Relaxed structures from a DFT study of these cases:
- MoCl5 adsorbed on a full inhibitor layer of ethanol (bound by EtOH + OH* → C2H5O* + H2O; 4.7 per nm²) on amorphous Ta2O5 with 4.7 OH per nm²
- the reaction [C2H5O]* + MoCl5 → Cl* + [C2H5O]MoCl4 at a full inhibitor layer of ethanol (bound by EtOH + OH* → C2H5O* + H2O; 4.7 per nm²) on amorphous Ta2O5 with 4.7 OH per nm²
- the reaction MoCl5 → MoCl4* + Cl* at a full inhibitor layer of ethanol (bound by EtOH + OH* → C2H5O* + H2O; 4.7 per nm²) on amorphous Ta2O5 with 4.7 OH per nm²
- MoCl5 adsorbed on a full inhibitor layer of ethanol (bound by EtOH + OH* → C2H5O* + H2O; 4.7 per nm²), less one molecule per cell, on amorphous Ta2O5 with 4.7 OH per nm²
- the reaction [C2H5O]* + MoCl5 → Cl* + [C2H5O]MoCl4 at a full inhibitor layer of ethanol (bound by EtOH + OH* → C2H5O* + H2O; 4.7 per nm²), less one molecule per cell, on amorphous Ta2O5 with 4.7 OH per nm²
- the reaction O-H* + MoCl5 → O-MoCl4* + HCl at a full inhibitor layer of ethanol (bound by EtOH + OH* → C2H5O* + H2O; 4.7 per nm²), less one molecule per cell, on amorphous Ta2O5 with 4.7 OH per nm²
- the reaction MoCl5 → MoCl4* + Cl* at a full inhibitor layer of ethanol (bound by EtOH + OH* → C2H5O* + H2O; 4.7 per nm²), less one molecule per cell, on amorphous Ta2O5 with 4.7 OH per nm²

They can include metastable forms and reference structures, such as a clean host or a free molecule. Learned potentials proposed many of the starting structures, and made any amorphous part.

A slab (C12Cl5H36MoO66Ta24, net moment 1 μB), relaxed in r2SCAN+rVV10 with the first 49 atoms held:
144
Lattice="11.1278 0 0 -0.443 11.4116 0 0 0 30" pbc="T T F"
H 3.724 9.519 6
H 2.882 7.387 6.176
O 2.842 9.295 6.318
O 2.924 6.495 6.567
H 0.595 9.244 6.573
H 1.854 0.684 7.546
O 0.745 9.534 7.479
H 6.773 5.905 7.679
O 9.882 7.999 7.74
O 7.698 6.181 7.752
O 4.599 10.291 7.785
O 2.536 0.328 8.125
O 4.84 5.154 8.054
Ta 2.679 9.712 8.248
Ta 3.183 6.081 8.387
O 7.596 0.341 8.471
O 9.711 10.951 8.577
H 5.228 4.593 8.747
O 1.61 5.16 8.701
O 10.525 2.332 8.774
O 10.202 5.142 8.752
Ta 9.133 6.652 8.841
O 3.209 7.957 8.753
Ta 5.841 0.005 9.033
O 1.934 2.64 8.963
Ta 10.502 9.309 9.037
O 4.866 1.625 9.154
Ta 9.224 1.087 9.33
Ta 0.371 3.85 9.551
O 7.918 2.576 9.663
O 1.227 9.525 9.707
Ta 3.028 1.444 9.814
O 8.508 8.423 9.819
O 3.427 10.754 9.916
O -0.254 7.551 10.129
O 3.652 5.793 10.381
O 8.093 5.995 10.474
O 5.946 4.169 10.618
O 5.814 10.594 10.649
Ta 7.89 4.029 10.814
O 9.86 3.814 10.904
O 9.649 0.663 11.041
O 5.704 8.032 10.97
O 10.435 9.963 11.014
O 1.763 1.004 11.234
O 3.557 2.826 11.165
O 1.224 3.877 11.188
Ta 7.494 7.897 11.373
O 2.809 8.551 11.393
Ta 4.325 4.615 11.551
Ta 0.816 8.403 11.559
Ta 4.372 9.519 11.622
Ta -0.209 11.394 12.213
O 1.245 6.746 12.415
O -0.043 2.019 12.549
O 7.72 9.4 12.46
O 3.768 11.217 12.507
O 8.007 3.514 12.587
Ta 1.949 2.722 12.703
O 0.996 9.979 12.727
O 10.234 8.103 12.756
O 2.921 4.615 12.935
O 5.368 5.548 12.88
Ta 10.061 3.596 12.956
O 9.938 5.447 12.977
O 7.698 6.838 13.012
O 4.793 9.018 13.378
O 3.566 2.308 13.686
O 9.675 11.114 13.673
O 1.626 0.876 13.776
O 0.771 3.931 13.787
Ta 3.475 0.392 14.078
Ta 1.769 5.837 14.067
Ta 9.661 6.996 14.09
Ta 8.19 10.138 14.179
Ta 6.474 5.981 14.322
O 2.968 7.277 14.316
O 6.589 11.133 14.265
O 9.442 3.189 14.736
O 0.149 6.598 14.96
O 8.665 8.481 14.98
O 2.927 10.113 15.019
O 6.256 4.312 15.233
O 8.313 5.689 15.163
Ta 4.026 8.565 15.2
O 5.61 7.253 15.282
O 4.8 0.816 15.492
O 2.426 5.01 15.637
Ta 8.001 3.738 15.805
H 1.727 2.456 15.948
H 3.938 3.676 15.916
H -0.379 11.268 15.885
Ta 6.486 0.279 16.076
O 7.358 1.999 16.059
O 8.064 10.855 16.142
H 0.735 8.785 16.288
C 3.071 4.071 16.456
O 5.402 9.72 16.458
H 10.425 1.261 16.631
C 10.71 0.219 16.794
C 2.132 2.943 16.837
O 3.247 8.019 16.83
H 1.754 6.68 17.18
C 9.063 10.789 17.164
H 10.764 5.657 17.295
H 6.027 7.958 17.324
C 1.001 8.699 17.343
H 9.348 9.739 17.293
H 2.681 2.203 17.424
H 1.291 3.311 17.431
H 3.436 4.587 17.356
O 8.527 4.168 17.549
C 2.084 7.66 17.536
H 0.318 0.178 17.599
C 5.975 9.009 17.6
H 6.996 9.369 17.726
H 1.341 9.676 17.689
H 8.389 6.201 17.837
H 0.109 8.422 17.908
O 6.441 0.503 17.977
H 5.704 3.063 18.124
H 8.613 11.138 18.099
C 8.882 5.335 18.292
C 10.381 5.517 18.308
H 7.836 1.847 18.646
H 2.343 7.562 18.599
H 10.873 4.652 18.755
H 4.16 8.853 18.754
C 6.862 1.437 18.943
H 10.638 6.397 18.901
C 5.188 9.181 18.881
C 5.854 2.561 19.083
H 5.202 10.213 19.22
Cl 2.924 0.15 19.314
H 8.484 5.201 19.302
H 4.888 2.176 19.417
H 5.652 8.557 19.65
Cl 10.564 2.038 19.812
H 6.201 3.298 19.811
H 6.995 0.915 19.899
Mo 1.285 1.004 20.543
Cl -0.305 10.403 20.482
Cl 2.357 3.05 20.631
Cl 1.453 0.826 22.762

A slab (C12Cl5H36MoO66Ta24, net moment 1 μB), relaxed in r2SCAN+rVV10 with the first 49 atoms held:
144
Lattice="11.1278 0 0 -0.443 11.4116 0 0 0 30" pbc="T T F"
H 3.724 9.519 6
H 2.882 7.387 6.176
O 2.842 9.295 6.318
O 2.924 6.495 6.567
H 0.595 9.244 6.573
H 1.854 0.684 7.546
O 0.745 9.534 7.479
H 6.773 5.905 7.679
O 9.882 7.999 7.74
O 7.698 6.181 7.752
O 4.599 10.291 7.785
O 2.536 0.328 8.125
O 4.84 5.154 8.054
Ta 2.679 9.712 8.248
Ta 3.183 6.081 8.387
O 7.596 0.341 8.471
O 9.711 10.951 8.577
H 5.228 4.593 8.747
O 1.61 5.16 8.701
O 10.525 2.332 8.774
O 10.202 5.142 8.752
Ta 9.133 6.652 8.841
O 3.209 7.957 8.753
Ta 5.841 0.005 9.033
O 1.934 2.64 8.963
Ta 10.502 9.309 9.037
O 4.866 1.625 9.154
Ta 9.224 1.087 9.33
Ta 0.371 3.85 9.551
O 7.918 2.576 9.663
O 1.227 9.525 9.707
Ta 3.028 1.444 9.814
O 8.508 8.423 9.819
O 3.427 10.754 9.916
O -0.254 7.551 10.129
O 3.652 5.793 10.381
O 8.093 5.995 10.474
O 5.946 4.169 10.618
O 5.814 10.594 10.649
Ta 7.89 4.029 10.814
O 9.86 3.814 10.904
O 9.649 0.663 11.041
O 5.704 8.032 10.97
O 10.435 9.963 11.014
O 1.763 1.004 11.234
O 3.557 2.826 11.165
O 1.224 3.877 11.188
Ta 7.494 7.897 11.373
O 2.809 8.551 11.393
Ta 4.325 4.615 11.55
Ta 0.815 8.409 11.557
Ta 4.373 9.518 11.62
Ta -0.206 11.397 12.213
O 1.244 6.747 12.418
O 7.735 9.403 12.451
O 3.775 11.219 12.505
O -0.046 2.021 12.553
O 8.004 3.513 12.588
Ta 1.947 2.724 12.704
O 1.001 9.982 12.72
O 10.239 8.104 12.759
O 2.92 4.617 12.938
O 5.366 5.552 12.874
Ta 10.054 3.595 12.965
O 9.936 5.446 12.983
O 7.697 6.842 13.012
O 4.792 9.012 13.376
O 3.566 2.315 13.689
O 9.698 11.113 13.684
O 1.632 0.879 13.771
O 0.769 3.931 13.788
Ta 3.484 0.397 14.075
Ta 1.766 5.843 14.06
Ta 9.661 6.999 14.094
Ta 8.204 10.14 14.17
O 6.609 11.14 14.237
Ta 6.468 5.983 14.319
O 2.979 7.255 14.33
O 9.43 3.205 14.747
O 0.149 6.607 14.963
O 8.661 8.483 14.981
O 2.925 10.114 15.008
O 6.243 4.323 15.24
O 8.306 5.697 15.163
Ta 4.032 8.575 15.202
O 5.598 7.238 15.29
O 4.818 0.813 15.481
O 2.398 4.989 15.651
Ta 7.989 3.762 15.82
H 1.596 2.435 15.909
H 0.025 0.191 16.02
H 3.851 3.603 15.967
Ta 6.514 0.288 16.056
O 7.333 2.025 16.076
O 8.08 10.88 16.124
H 0.732 8.885 16.388
O 5.433 9.697 16.393
C 2.965 4.014 16.467
C 1.974 2.917 16.812
O 3.239 8.039 16.825
C 10.609 0.405 16.942
H 10.21 1.418 16.871
H 1.727 6.72 17.169
H 9.439 9.796 17.214
C 9.052 10.819 17.175
H 6.183 7.988 17.272
H 2.459 2.164 17.438
H 1.12 3.322 17.356
H 3.308 4.502 17.4
H 10.896 5.415 17.433
C 1.024 8.751 17.432
C 2.09 7.681 17.549
O 8.476 4.217 17.564
C 6.025 9.029 17.551
H 7.004 9.475 17.711
H 0.186 0.37 17.775
H 8.576 6.26 17.785
H 1.392 9.706 17.812
O 6.479 0.415 17.95
H 0.142 8.459 18.006
H 8.534 11.03 18.116
H 4.772 2.472 18.189
C 8.924 5.357 18.3
C 10.429 5.342 18.419
Cl 5.434 5.559 18.609
H 2.373 7.534 18.6
H 7.142 2.136 18.835
H 4.307 8.507 18.754
C 5.19 9.136 18.807
H 10.766 4.426 18.906
C 6.408 1.338 19.008
H 10.765 6.189 19.022
H 4.882 10.162 18.987
C 5.006 1.903 19.092
H 4.277 1.096 19.187
H 8.445 5.314 19.282
H 5.803 8.813 19.652
H 6.679 0.824 19.938
H 4.899 2.557 19.957
Cl 2.677 4.778 20.022
Mo 4.675 5.738 20.697
Cl 6.691 6.673 21.373
Cl 3.564 7.497 21.512
Cl 4.954 4.12 22.217

A slab (C12Cl5H36MoO66Ta24, net moment 1 μB), relaxed in r2SCAN+rVV10 with the first 49 atoms held:
144
Lattice="11.1278 0 0 -0.443 11.4116 0 0 0 30" pbc="T T F"
H 3.724 9.519 6
H 2.882 7.387 6.176
O 2.842 9.295 6.318
O 2.924 6.495 6.567
H 0.595 9.244 6.573
H 1.854 0.684 7.546
O 0.745 9.534 7.479
H 6.773 5.905 7.679
O 9.882 7.999 7.74
O 7.698 6.181 7.752
O 4.599 10.291 7.785
O 2.536 0.328 8.125
O 4.84 5.154 8.054
Ta 2.679 9.712 8.248
Ta 3.183 6.081 8.387
O 7.596 0.341 8.471
O 9.711 10.951 8.577
H 5.228 4.593 8.747
O 1.61 5.16 8.701
O 10.525 2.332 8.774
O 10.202 5.142 8.752
Ta 9.133 6.652 8.841
O 3.209 7.957 8.753
Ta 5.841 0.005 9.033
O 1.934 2.64 8.963
Ta 10.502 9.309 9.037
O 4.866 1.625 9.154
Ta 9.224 1.087 9.33
Ta 0.371 3.85 9.551
O 7.918 2.576 9.663
O 1.227 9.525 9.707
Ta 3.028 1.444 9.814
O 8.508 8.423 9.819
O 3.427 10.754 9.916
O -0.254 7.551 10.129
O 3.652 5.793 10.381
O 8.093 5.995 10.474
O 5.946 4.169 10.618
O 5.814 10.594 10.649
Ta 7.89 4.029 10.814
O 9.86 3.814 10.904
O 9.649 0.663 11.041
O 5.704 8.032 10.97
O 10.435 9.963 11.014
O 1.763 1.004 11.234
O 3.557 2.826 11.165
O 1.224 3.877 11.188
Ta 7.494 7.897 11.373
O 2.809 8.551 11.393
Ta 4.326 4.618 11.552
Ta 0.816 8.407 11.557
Ta 4.373 9.518 11.623
Ta -0.208 11.396 12.213
O 1.248 6.747 12.419
O -0.046 2.019 12.55
O 7.726 9.405 12.453
O 3.773 11.213 12.511
O 8.005 3.515 12.589
Ta 1.95 2.719 12.701
O 1.002 9.983 12.719
O 10.24 8.104 12.758
O 2.923 4.611 12.939
O 5.362 5.571 12.869
Ta 10.058 3.596 12.964
O 9.943 5.448 12.975
O 7.7 6.842 13.009
O 4.791 9.008 13.379
O 3.566 2.303 13.684
O 9.695 11.11 13.687
O 1.625 0.876 13.773
O 0.772 3.929 13.785
Ta 3.474 0.388 14.081
Ta 1.765 5.835 14.06
Ta 9.665 6.994 14.091
Ta 8.202 10.136 14.172
Ta 6.466 5.996 14.317
O 2.984 7.242 14.331
O 6.602 11.138 14.252
O 9.442 3.215 14.747
O 0.151 6.603 14.964
O 8.663 8.478 14.974
O 2.91 10.098 15.004
O 6.231 4.328 15.219
O 8.303 5.697 15.155
Ta 4.024 8.567 15.204
O 5.612 7.257 15.298
O 4.79 0.801 15.499
O 2.396 4.974 15.646
Ta 7.975 3.753 15.796
H 1.638 2.402 15.91
H 3.875 3.607 15.93
H 11.105 0.279 16.031
O 7.339 2.01 16.013
Ta 6.495 0.28 16.055
O 8.076 10.848 16.125
C 2.991 4.001 16.445
H 0.733 8.881 16.419
O 5.39 9.72 16.429
C 2.027 2.887 16.807
O 3.24 8.017 16.827
C 10.582 0.382 16.984
H 10.143 1.381 17.019
H 9.501 9.727 17.081
C 9.072 10.732 17.146
H 1.722 6.7 17.162
H 6.055 7.995 17.341
H 2.542 2.143 17.419
H 1.177 3.274 17.371
H 3.342 4.49 17.374
H 10.845 5.353 17.417
C 1.034 8.732 17.458
O 8.413 4.192 17.558
C 2.093 7.654 17.553
C 5.957 9.049 17.597
H 6.961 9.442 17.739
H 0.185 0.298 17.791
H 8.538 6.235 17.777
H 1.414 9.68 17.845
O 6.555 0.462 17.945
H 0.156 8.441 18.039
H 8.576 10.825 18.116
C 8.877 5.328 18.292
C 10.382 5.292 18.405
H 8.133 1.613 18.569
Cl 5.295 5.671 18.59
H 2.381 7.491 18.599
H 6 2.896 18.759
H 4.182 8.712 18.781
H 10.706 4.373 18.894
C 5.133 9.229 18.852
C 7.223 1.152 18.973
H 10.734 6.135 19.004
H 4.95 10.282 19.054
H 8.398 5.29 19.275
C 6.318 2.217 19.551
H 7.518 0.433 19.747
H 5.695 8.812 19.693
Cl 2.553 4.701 19.911
H 5.431 1.771 20.004
H 6.85 2.792 20.312
Mo 4.513 5.667 20.676
Cl 6.509 6.58 21.44
Cl 3.373 7.404 21.491
Cl 4.734 4.006 22.158

A slab (C12H36O66Ta24), relaxed in r2SCAN+rVV10 with the first 49 atoms held:
138
Lattice="11.1278 0 0 -0.443 11.4116 0 0 0 27.5" pbc="T T F"
H 3.724 9.519 6
H 2.882 7.387 6.176
O 2.842 9.295 6.318
O 2.924 6.495 6.567
H 0.595 9.244 6.573
H 1.854 0.684 7.546
O 0.745 9.534 7.479
H 6.773 5.905 7.679
O 9.882 7.999 7.74
O 7.698 6.181 7.752
O 4.599 10.291 7.785
O 2.536 0.328 8.125
O 4.84 5.154 8.054
Ta 2.679 9.712 8.248
Ta 3.183 6.081 8.387
O 7.596 0.341 8.471
O 9.711 10.951 8.577
H 5.228 4.593 8.747
O 1.61 5.16 8.701
O 10.525 2.332 8.774
O 10.202 5.142 8.752
Ta 9.133 6.652 8.841
O 3.209 7.957 8.753
Ta 5.841 0.005 9.033
O 1.934 2.64 8.963
Ta 10.502 9.309 9.037
O 4.866 1.625 9.154
Ta 9.224 1.087 9.33
Ta 0.371 3.85 9.551
O 7.918 2.576 9.663
O 1.227 9.525 9.707
Ta 3.028 1.444 9.814
O 8.508 8.423 9.819
O 3.427 10.754 9.916
O -0.254 7.551 10.129
O 3.652 5.793 10.381
O 8.093 5.995 10.474
O 5.946 4.169 10.618
O 5.814 10.594 10.649
Ta 7.89 4.029 10.814
O 9.86 3.814 10.904
O 9.649 0.663 11.041
O 5.704 8.032 10.97
O 10.435 9.963 11.014
O 1.763 1.004 11.234
O 3.557 2.826 11.165
O 1.224 3.877 11.188
Ta 7.494 7.897 11.373
O 2.809 8.551 11.393
Ta 4.325 4.617 11.551
Ta 0.818 8.401 11.56
Ta 4.372 9.519 11.621
Ta -0.208 11.393 12.214
O 1.248 6.745 12.419
O -0.044 2.017 12.547
O 7.73 9.4 12.461
O 3.768 11.214 12.506
O 8.007 3.518 12.588
Ta 1.951 2.718 12.702
O 1.003 9.982 12.72
O 10.243 8.106 12.764
O 2.925 4.61 12.942
O 5.364 5.573 12.866
Ta 10.064 3.595 12.955
O 9.947 5.448 12.977
O 7.706 6.841 13.009
O 4.794 9.016 13.378
O 3.567 2.299 13.681
O 9.691 11.109 13.689
O 1.622 0.877 13.777
O 0.771 3.926 13.787
Ta 3.47 0.384 14.076
Ta 1.765 5.829 14.07
Ta 9.667 6.993 14.093
Ta 8.202 10.132 14.181
Ta 6.471 5.991 14.311
O 2.978 7.258 14.314
O 6.598 11.125 14.26
O 9.439 3.191 14.734
O 0.152 6.597 14.972
O 8.669 8.475 14.985
O 2.914 10.1 15.009
O 6.242 4.313 15.196
O 8.308 5.687 15.154
Ta 4.022 8.56 15.196
O 5.613 7.256 15.284
O 4.795 0.802 15.487
O 2.418 4.993 15.643
H 3.958 3.667 15.782
Ta 7.981 3.738 15.781
H 11.088 0.265 16.038
O 7.336 2.001 16.04
H 1.766 2.443 16.043
Ta 6.486 0.27 16.066
O 8.062 10.85 16.144
C 3.148 4.063 16.402
H 0.74 8.897 16.415
O 5.388 9.715 16.453
O 3.24 8.012 16.824
C 2.261 2.93 16.886
C 10.564 0.413 16.984
H 10.14 1.418 16.979
H 1.707 6.711 17.144
H 9.46 9.773 17.186
C 9.039 10.784 17.186
H 3.599 4.591 17.255
H -0.197 5.222 17.282
H 5.987 7.957 17.349
H 2.866 2.187 17.412
O 8.455 4.187 17.535
C 2.089 7.654 17.545
C 1.038 8.742 17.454
H 1.485 3.294 17.562
C 5.937 9.013 17.61
H 8.684 6.226 17.693
H 6.96 9.365 17.744
H 0.166 0.35 17.795
H 1.423 9.687 17.844
O 6.488 0.478 17.963
H 0.155 8.456 18.031
H 8.522 10.94 18.138
H 5.687 3.007 18.226
C 8.995 5.316 18.219
C 10.5 5.214 18.285
H 7.865 1.844 18.626
H 2.378 7.483 18.591
H 4.114 8.851 18.749
H 10.798 4.293 18.791
H -0.217 6.06 18.84
C 6.918 1.392 18.943
C 5.133 9.207 18.877
C 5.871 2.467 19.157
H 8.55 5.325 19.219
H 5.113 10.25 19.18
H 4.93 2.024 19.488
H 5.604 8.618 19.67
H 7.101 0.842 19.875
H 6.205 3.182 19.911

A slab (C12H36O66Ta24), relaxed in r2SCAN+rVV10 with the first 49 atoms held:
138
Lattice="11.1278 0 0 -0.443 11.4116 0 0 0 27.5" pbc="T T F"
H 3.724 9.519 6
H 2.882 7.387 6.176
O 2.842 9.295 6.318
O 2.924 6.495 6.567
H 0.595 9.244 6.573
H 1.854 0.684 7.546
O 0.745 9.534 7.479
H 6.773 5.905 7.679
O 9.882 7.999 7.74
O 7.698 6.181 7.752
O 4.599 10.291 7.785
O 2.536 0.328 8.125
O 4.84 5.154 8.054
Ta 2.679 9.712 8.248
Ta 3.183 6.081 8.387
O 7.596 0.341 8.471
O 9.711 10.951 8.577
H 5.228 4.593 8.747
O 1.61 5.16 8.701
O 10.525 2.332 8.774
O 10.202 5.142 8.752
Ta 9.133 6.652 8.841
O 3.209 7.957 8.753
Ta 5.841 0.005 9.033
O 1.934 2.64 8.963
Ta 10.502 9.309 9.037
O 4.866 1.625 9.154
Ta 9.224 1.087 9.33
Ta 0.371 3.85 9.551
O 7.918 2.576 9.663
O 1.227 9.525 9.707
Ta 3.028 1.444 9.814
O 8.508 8.423 9.819
O 3.427 10.754 9.916
O -0.254 7.551 10.129
O 3.652 5.793 10.381
O 8.093 5.995 10.474
O 5.946 4.169 10.618
O 5.814 10.594 10.649
Ta 7.89 4.029 10.814
O 9.86 3.814 10.904
O 9.649 0.663 11.041
O 5.704 8.032 10.97
O 10.435 9.963 11.014
O 1.763 1.004 11.234
O 3.557 2.826 11.165
O 1.224 3.877 11.188
Ta 7.494 7.897 11.373
O 2.809 8.551 11.393
Ta 4.319 4.611 11.551
Ta 0.816 8.41 11.561
Ta 4.372 9.518 11.614
Ta -0.209 11.398 12.213
O 1.264 6.783 12.457
O 7.724 9.402 12.457
O 3.779 11.223 12.49
O -0.041 2.022 12.556
O 8.008 3.513 12.587
Ta 1.952 2.725 12.715
O 10.224 8.098 12.745
O 0.991 9.98 12.729
O 2.917 4.617 12.946
O 5.37 5.536 12.872
Ta 10.055 3.593 12.959
O 9.942 5.442 12.978
O 7.693 6.836 13.014
O 4.789 9.011 13.369
O 3.575 2.316 13.692
O 9.674 11.125 13.673
O 1.641 0.878 13.77
O 0.767 3.931 13.798
Ta 3.495 0.393 14.064
Ta 1.755 5.826 14.092
Ta 9.654 6.999 14.085
Ta 8.188 10.144 14.172
Ta 6.481 5.945 14.312
O 6.589 11.123 14.272
O 3.022 7.205 14.376
O 9.426 3.18 14.743
O 0.131 6.604 14.964
O 8.665 8.489 14.977
O 2.944 10.11 14.98
O 6.283 4.259 15.199
O 8.318 5.684 15.167
Ta 4.06 8.565 15.199
O 5.597 7.183 15.291
O 4.85 0.798 15.462
O 2.358 5.023 15.708
Ta 8.015 3.746 15.837
H -0.309 11.098 15.981
Ta 6.527 0.307 16.099
O 8.082 10.875 16.147
O 7.388 2 16.199
H 3.873 3.761 16.203
O 5.505 9.596 16.369
H 4.168 5.473 16.529
H 10.548 1.161 16.633
C 3.409 4.683 16.571
H 1.235 8.954 16.608
O 3.127 8.214 16.825
H 7.14 8.409 16.796
C 10.763 0.113 16.853
H 1.343 7.248 17.056
C 1.78 8.235 17.236
C 9.051 10.772 17.196
H -0.094 5.176 17.274
C 6.341 8.906 17.349
H 9.262 9.708 17.357
O 8.507 4.268 17.56
H 8.827 6.293 17.646
H 0.326 0.066 17.699
H 5.254 7.052 17.733
O 6.155 0.333 17.963
C 2.923 4.515 17.996
H 6.791 9.679 17.97
H 2.171 3.726 18.058
H 8.596 11.174 18.107
H 3.701 1.318 18.209
C 9.1 5.391 18.206
C 10.599 5.225 18.275
C 5.647 7.916 18.263
H 2.483 5.445 18.364
H 4.21 10.434 18.429
H 3.76 4.248 18.644
C 1.663 8.618 18.697
H 10.859 4.314 18.816
H -0.082 6.074 18.798
H 4.834 8.369 18.828
H 2.069 9.617 18.87
C 4.722 11.298 18.865
H 6.404 7.566 18.971
H 0.612 8.623 19
C 4.179 1.003 19.139
H 8.657 5.455 19.204
H 2.201 7.911 19.332
H 4.685 1.865 19.574
H 3.405 0.666 19.832
H 5.213 10.973 19.79

A slab (C12H36O66Ta24), relaxed in r2SCAN+rVV10 with the first 49 atoms held:
138
Lattice="11.1278 0 0 -0.443 11.4116 0 0 0 27.5" pbc="T T F"
H 3.724 9.519 6
H 2.882 7.387 6.176
O 2.842 9.295 6.318
O 2.924 6.495 6.567
H 0.595 9.244 6.573
H 1.854 0.684 7.546
O 0.745 9.534 7.479
H 6.773 5.905 7.679
O 9.882 7.999 7.74
O 7.698 6.181 7.752
O 4.599 10.291 7.785
O 2.536 0.328 8.125
O 4.84 5.154 8.054
Ta 2.679 9.712 8.248
Ta 3.183 6.081 8.387
O 7.596 0.341 8.471
O 9.711 10.951 8.577
H 5.228 4.593 8.747
O 1.61 5.16 8.701
O 10.525 2.332 8.774
O 10.202 5.142 8.752
Ta 9.133 6.652 8.841
O 3.209 7.957 8.753
Ta 5.841 0.005 9.033
O 1.934 2.64 8.963
Ta 10.502 9.309 9.037
O 4.866 1.625 9.154
Ta 9.224 1.087 9.33
Ta 0.371 3.85 9.551
O 7.918 2.576 9.663
O 1.227 9.525 9.707
Ta 3.028 1.444 9.814
O 8.508 8.423 9.819
O 3.427 10.754 9.916
O -0.254 7.551 10.129
O 3.652 5.793 10.381
O 8.093 5.995 10.474
O 5.946 4.169 10.618
O 5.814 10.594 10.649
Ta 7.89 4.029 10.814
O 9.86 3.814 10.904
O 9.649 0.663 11.041
O 5.704 8.032 10.97
O 10.435 9.963 11.014
O 1.763 1.004 11.234
O 3.557 2.826 11.165
O 1.224 3.877 11.188
Ta 7.494 7.897 11.373
O 2.809 8.551 11.393
Ta 4.325 4.617 11.554
Ta 0.815 8.403 11.558
Ta 4.374 9.518 11.616
Ta -0.204 11.39 12.214
O 1.237 6.747 12.417
O 7.732 9.413 12.434
O 3.791 11.224 12.504
O -0.038 2.016 12.556
O 8.002 3.503 12.583
Ta 1.951 2.727 12.705
O 10.221 8.094 12.749
O 0.992 9.972 12.73
O 2.912 4.624 12.93
O 5.361 5.55 12.887
Ta 10.054 3.584 12.959
O 9.921 5.435 12.991
O 7.681 6.847 13.023
O 4.793 9.001 13.372
O 3.579 2.335 13.688
O 9.684 11.121 13.672
O 1.655 0.881 13.772
O 0.764 3.934 13.787
Ta 3.512 0.418 14.074
Ta 1.769 5.844 14.069
Ta 9.656 6.993 14.09
Ta 8.194 10.136 14.166
Ta 6.46 5.985 14.336
O 2.974 7.274 14.318
O 6.555 11.057 14.284
O 9.411 3.16 14.732
O 0.145 6.611 14.958
O 8.664 8.491 14.978
O 2.95 10.135 14.994
O 6.247 4.306 15.235
O 8.299 5.692 15.174
Ta 4.031 8.576 15.188
O 5.595 7.236 15.323
O 4.842 0.828 15.492
O 2.415 5.013 15.642
Ta 7.99 3.74 15.811
H 1.462 2.521 16.018
H 3.76 3.533 16.004
Ta 6.512 0.269 16.095
O 7.317 2.013 16.133
O 8.173 10.978 16.072
H 10.204 11.239 16.154
H 0.698 8.942 16.324
O 5.461 9.684 16.441
C 2.927 4.037 16.507
O 3.187 8.102 16.81
C 9.381 11.011 16.841
C 1.852 3.037 16.897
H 1.664 6.804 17.192
H 7.721 8.429 17.25
H 9.553 10.007 17.239
H 1.015 3.541 17.387
H 3.325 4.54 17.399
C 0.967 8.835 17.376
O 8.578 4.165 17.533
C 2.035 7.773 17.542
H 9.661 1.63 17.566
H 2.265 2.295 17.585
H 5.265 8.021 17.645
C 5.7 9.013 17.715
H 1.316 9.803 17.742
H 8.87 6.179 17.797
H 0.073 8.548 17.938
O 6.364 0.393 18.003
C 9.789 0.62 17.954
H 5.001 2.704 17.988
C 7.161 8.888 18.067
H 7.603 9.85 18.312
C 8.746 5.275 18.403
H 10.738 0.583 18.494
H 5.157 9.576 18.476
H 2.319 7.67 18.597
H 8.983 0.415 18.66
H 7.272 2.065 18.766
H 6.645 5.596 18.765
H 7.238 8.248 18.949
C 6.414 1.415 18.973
C 5.133 2.224 18.96
H 9.669 5.105 18.964
H 4.271 1.579 19.143
C 7.558 5.394 19.331
H 5.158 2.998 19.731
H 7.42 4.47 19.894
H 6.569 0.951 19.955
H 7.712 6.209 20.039
